Relaxed structures: Pm-3m Rb3AuO(100) on P4/nmm SnO(001)

2 cells of Rb3AuO(100) on 4 of SnO(001), with [001] along [110]; the film is strained by −1.7% and −1.7% in the plane and +0.8% along its normal. The learned potential PET-MAD placed the film on the substrate, for up to three pairs of terminations. DFT then relaxed up to 6 Å on each side of the interface, with the rest of the substrate held and the rest of the film rigid, and the same atoms of each slab alone.

The interface (10 Au, 50 O, 30 Rb and 40 Sn atoms), relaxed in r2SCAN+rVV10:
130
Lattice="3.7972 3.7972 0 -7.5945 7.5945 0 0 0 67.2" pbc="T T F"
Sn -0.005 1.901 7.667
Sn -3.802 5.698 7.667
Sn -0.005 5.698 7.667
Sn -3.802 9.496 7.667
O 1.893 1.902 8.829
O -0.006 3.801 8.829
O 3.792 3.801 8.829
O -1.905 5.699 8.829
O 1.892 5.699 8.829
O -3.803 7.598 8.829
O -0.006 7.598 8.829
O -1.905 9.496 8.829
Sn -1.903 3.801 9.981
Sn 1.894 3.801 9.981
Sn -5.7 7.598 9.981
Sn -1.903 7.598 9.981
Sn 0 1.899 12.573
Sn -3.797 5.696 12.573
Sn 0 5.696 12.573
Sn -3.797 9.493 12.573
O 0 0 13.725
O -1.899 1.899 13.725
O 1.899 1.899 13.725
O -3.797 3.797 13.725
O 0 3.797 13.725
O -5.696 5.696 13.725
O -1.899 5.696 13.725
O -3.797 7.594 13.725
Sn -1.899 3.797 14.876
Sn 1.899 3.797 14.876
Sn -5.696 7.594 14.876
Sn -1.899 7.594 14.876
Sn 0 1.899 17.343
Sn -3.797 5.696 17.343
Sn 0 5.696 17.343
Sn -3.797 9.493 17.343
O 0 0 18.495
O -1.899 1.899 18.495
O 1.899 1.899 18.495
O -3.797 3.797 18.495
O 0 3.797 18.495
O -5.696 5.696 18.495
O -1.899 5.696 18.495
O -3.797 7.594 18.495
Sn -1.899 3.797 19.647
Sn 1.899 3.797 19.647
Sn -5.696 7.594 19.647
Sn -1.899 7.594 19.647
Sn 0 1.899 22.114
Sn -3.797 5.696 22.114
Sn 0 5.696 22.114
Sn -3.797 9.493 22.114
O 0 0 23.266
O -1.899 1.899 23.266
O 1.899 1.899 23.266
O -3.797 3.797 23.266
O 0 3.797 23.266
O -5.696 5.696 23.266
O -1.899 5.696 23.266
O -3.797 7.594 23.266
Sn -1.899 3.797 24.418
Sn 1.899 3.797 24.418
Sn -5.696 7.594 24.418
Sn -1.899 7.594 24.418
Sn 0.152 1.961 27.039
Sn -3.956 9.476 27.125
Sn -3.965 5.568 27.185
Sn 0.155 5.683 27.414
O -7.283 7.635 27.778
O -1.599 2.469 28.068
O -2.132 5.633 28.335
O -4.056 7.481 28.318
O -2.14 9.307 28.324
O -0.202 7.52 28.412
O 1.789 2.096 28.535
O 0.144 4.558 29.21
Sn -2.139 7.499 29.442
Sn -5.907 7.556 29.364
Sn -1.901 3.886 29.537
Sn 1.964 3.806 29.965
O 1.265 3.477 31.837
Rb -0.23 5.682 32.078
Rb 0.118 1.193 32.397
Rb -2.621 7.722 34.512
Rb 1.592 3.499 34.678
Au -2.209 3.604 34.708
Au -6.156 7.47 35.24
O -2.384 7.511 37.121
Rb -0.46 5.604 37.183
O 1.43 3.693 37.329
Rb -4.175 5.504 37.373
Rb -0.512 1.838 37.465
Rb -4.263 9.383 37.599
Au -2.37 3.697 40.06
Rb 1.427 3.697 40.06
Au -6.167 7.494 40.06
Rb -2.37 7.494 40.06
Rb -0.472 1.798 42.813
O 1.427 3.697 42.813
Rb -4.269 5.596 42.813
Rb -0.472 5.596 42.813
O -2.37 7.494 42.813
Rb -4.269 9.393 42.813
Au -2.37 3.697 45.566
Rb 1.427 3.697 45.566
Au -6.167 7.494 45.566
Rb -2.37 7.494 45.566
Rb -0.472 1.798 48.319
O 1.427 3.697 48.319
Rb -4.269 5.596 48.319
Rb -0.472 5.596 48.319
O -2.37 7.494 48.319
Rb -4.269 9.393 48.319
Au -2.37 3.697 51.072
Rb 1.427 3.697 51.072
Au -6.167 7.494 51.072
Rb -2.37 7.494 51.072
Rb -0.477 5.593 53.551
Rb -0.405 1.74 53.698
O -2.357 7.495 53.801
O 1.428 3.709 53.92
Rb -4.319 5.655 53.898
Rb -4.258 9.37 53.986
Au -2.281 3.609 56.14
Rb 1.274 3.847 56.482
Rb -2.006 7.13 56.559
Au -6.269 7.599 56.554
Rb -4.096 9.217 59.026
O -2.379 7.506 59.167
Rb -3.694 5.029 59.499

The strained slab of Pm-3m Rb3AuO(100) alone (10 Au, 10 O and 30 Rb atoms), relaxed in r2SCAN+rVV10:
50
Lattice="3.7972 3.7972 0 -7.5945 7.5945 0 0 0 40.96" pbc="T T F"
Rb 0.036 1.307 6.602
O 1.374 3.766 6.931
Rb -0.333 5.472 7.062
Rb 1.846 3.291 9.459
Au -2.508 3.845 9.482
Rb -2.534 7.671 9.573
Au -6.074 7.412 9.887
Rb -0.462 5.582 11.977
Rb -0.547 1.884 12.086
O -2.379 7.516 12.133
O 1.428 3.709 12.233
Rb -4.219 5.556 12.347
Rb -4.285 9.411 12.471
Au -2.377 3.707 14.96
Rb 1.42 3.707 14.96
Au -6.174 7.504 14.96
Rb -2.377 7.504 14.96
Rb -0.478 1.808 17.713
O 1.42 3.707 17.713
Rb -4.276 5.605 17.713
Rb -0.478 5.605 17.713
O -2.377 7.504 17.713
Rb -4.276 9.402 17.713
Au -2.377 3.707 20.466
Rb 1.42 3.707 20.466
Au -6.174 7.504 20.466
Rb -2.377 7.504 20.466
Rb -0.478 1.808 23.219
O 1.42 3.707 23.219
Rb -4.276 5.605 23.219
Rb -0.478 5.605 23.219
O -2.377 7.504 23.219
Rb -4.276 9.402 23.219
Au -2.377 3.707 25.972
Rb 1.42 3.707 25.972
Au -6.174 7.504 25.972
Rb -2.377 7.504 25.972
Rb -0.484 5.603 28.451
Rb -0.411 1.75 28.598
O -2.364 7.505 28.701
O 1.422 3.719 28.82
Rb -4.326 5.665 28.798
Rb -4.265 9.38 28.886
Au -2.288 3.618 31.04
Rb 1.268 3.856 31.382
Rb -2.013 7.14 31.459
Au -6.275 7.609 31.454
Rb -4.103 9.227 33.926
O -2.386 7.515 34.067
Rb -3.701 5.038 34.399

The interface (10 Au, 50 O, 30 Rb and 40 Sn atoms), relaxed in r2SCAN+rVV10:
130
Lattice="3.7972 3.7972 0 -7.5945 7.5945 0 0 0 64.8" pbc="T T F"
Sn -0.005 1.901 6.871
Sn -3.802 5.698 6.871
Sn -0.005 5.698 6.871
Sn -3.802 9.496 6.871
O 1.893 1.902 8.033
O -0.006 3.801 8.033
O 3.792 3.801 8.033
O -1.905 5.699 8.033
O 1.892 5.699 8.033
O -3.803 7.598 8.033
O -0.006 7.598 8.033
O -1.905 9.496 8.033
Sn -1.903 3.801 9.186
Sn 1.894 3.801 9.186
Sn -5.7 7.598 9.186
Sn -1.903 7.598 9.186
Sn 0 1.899 11.777
Sn -3.797 5.696 11.777
Sn 0 5.696 11.777
Sn -3.797 9.493 11.777
O 0 0 12.929
O -1.899 1.899 12.929
O 1.899 1.899 12.929
O -3.797 3.797 12.929
O 0 3.797 12.929
O -5.696 5.696 12.929
O -1.899 5.696 12.929
O -3.797 7.594 12.929
Sn -1.899 3.797 14.08
Sn 1.899 3.797 14.08
Sn -5.696 7.594 14.08
Sn -1.899 7.594 14.08
Sn 0 1.899 16.548
Sn -3.797 5.696 16.548
Sn 0 5.696 16.548
Sn -3.797 9.493 16.548
O 0 0 17.699
O -1.899 1.899 17.699
O 1.899 1.899 17.699
O -3.797 3.797 17.699
O 0 3.797 17.699
O -5.696 5.696 17.699
O -1.899 5.696 17.699
O -3.797 7.594 17.699
Sn -1.899 3.797 18.851
Sn 1.899 3.797 18.851
Sn -5.696 7.594 18.851
Sn -1.899 7.594 18.851
Sn 0 1.899 21.318
Sn -3.797 5.696 21.318
Sn 0 5.696 21.318
Sn -3.797 9.493 21.318
O 0 0 22.47
O -1.899 1.899 22.47
O 1.899 1.899 22.47
O -3.797 3.797 22.47
O 0 3.797 22.47
O -5.696 5.696 22.47
O -1.899 5.696 22.47
O -3.797 7.594 22.47
Sn -1.899 3.797 23.622
Sn 1.899 3.797 23.622
Sn -5.696 7.594 23.622
Sn -1.899 7.594 23.622
Sn -0.006 1.905 26.072
Sn -3.787 5.687 26.098
Sn 0.003 5.692 26.131
Sn -3.781 9.479 26.063
O -5.687 5.701 27.236
O -7.579 7.59 27.192
O -3.8 7.588 27.236
O -5.69 9.479 27.191
O -1.883 1.885 27.27
O 0.012 3.781 27.27
O -1.903 5.702 27.284
O -0.005 7.599 27.284
Sn -5.683 7.584 28.338
Sn 1.897 3.799 28.362
Sn -1.871 7.568 28.432
Sn -1.916 3.815 28.462
Au 0.068 5.631 30.239
Rb -0.038 1.937 30.852
Rb -2.281 7.992 32.347
Rb -2.332 4.238 32.5
O -4.124 6.038 33.23
O -0.252 2.159 33.317
Rb 1.329 4.375 33.607
Rb -5.937 7.848 33.972
Rb -3.864 5.777 35.906
Rb -0.461 2.368 36.061
Au -0.291 5.999 36.209
Au -4.198 9.905 36.19
O -0.311 2.223 38.754
Rb -2.21 4.121 38.754
Rb 1.587 4.121 38.754
O -4.109 6.02 38.754
Rb -6.007 7.919 38.754
Rb -2.21 7.919 38.754
Rb -0.311 2.223 41.507
Rb -4.109 6.02 41.507
Au -0.311 6.02 41.507
Au -4.109 9.817 41.507
O -0.311 2.223 44.26
Rb -2.21 4.121 44.26
Rb 1.587 4.121 44.26
O -4.109 6.02 44.26
Rb -6.007 7.919 44.26
Rb -2.21 7.919 44.26
Rb -0.311 2.223 47.013
Rb -4.109 6.02 47.013
Au -0.311 6.02 47.013
Au -4.109 9.817 47.013
O -0.311 2.223 49.766
Rb -2.21 4.121 49.766
Rb 1.587 4.121 49.766
O -4.109 6.02 49.766
Rb -6.007 7.919 49.766
Rb -2.21 7.919 49.766
Au -0.379 6.075 52.342
Rb -4.181 6.085 52.465
Au -4.065 9.768 52.501
Rb -0.157 2.053 52.551
Rb -2.135 4.023 54.65
Rb -2.261 7.971 54.955
O -0.299 2.228 55.252
O -3.955 5.871 55.399
Rb -6.017 7.926 55.522
Rb 1.669 4.051 56.059
Au -3.679 9.387 57.79
Rb -4.067 5.978 57.952

The strained slab of Pm-3m Rb3AuO(100) alone (10 Au, 10 O and 30 Rb atoms), relaxed in r2SCAN+rVV10:
50
Lattice="3.7972 3.7972 0 -7.5945 7.5945 0 0 0 40.96" pbc="T T F"
Rb -0.251 2.154 6.796
Au 0.13 5.573 6.946
Rb -2.136 7.847 8.64
Rb -2.217 4.103 9.22
O -0.135 2.049 9.347
O -4.083 5.997 9.475
Rb 1.546 4.153 9.785
Rb -5.904 7.805 10.098
Rb -3.906 5.833 12.176
Au -0.249 5.953 12.243
Rb -0.371 2.271 12.264
Au -4.144 9.851 12.401
O -0.287 2.204 14.966
Rb -2.186 4.102 14.966
Rb 1.612 4.102 14.966
O -4.084 6.001 14.966
Rb -5.983 7.899 14.966
Rb -2.186 7.899 14.966
Rb -0.287 2.204 17.719
Rb -4.084 6.001 17.719
Au -0.287 6.001 17.719
Au -4.084 9.798 17.719
O -0.287 2.204 20.472
Rb -2.186 4.102 20.472
Rb 1.612 4.102 20.472
O -4.084 6.001 20.472
Rb -5.983 7.899 20.472
Rb -2.186 7.899 20.472
Rb -0.287 2.204 23.225
Rb -4.084 6.001 23.225
Au -0.287 6.001 23.225
Au -4.084 9.798 23.225
O -0.287 2.204 25.978
Rb -2.186 4.102 25.978
Rb 1.612 4.102 25.978
O -4.084 6.001 25.978
Rb -5.983 7.899 25.978
Rb -2.186 7.899 25.978
Au -0.354 6.056 28.554
Rb -4.156 6.066 28.677
Au -4.04 9.749 28.713
Rb -0.132 2.033 28.763
Rb -2.111 4.004 30.862
Rb -2.236 7.952 31.166
O -0.274 2.209 31.464
O -3.931 5.852 31.611
Rb -5.992 7.907 31.734
Rb 1.693 4.032 32.271
Au -3.654 9.368 34.002
Rb -4.043 5.958 34.164
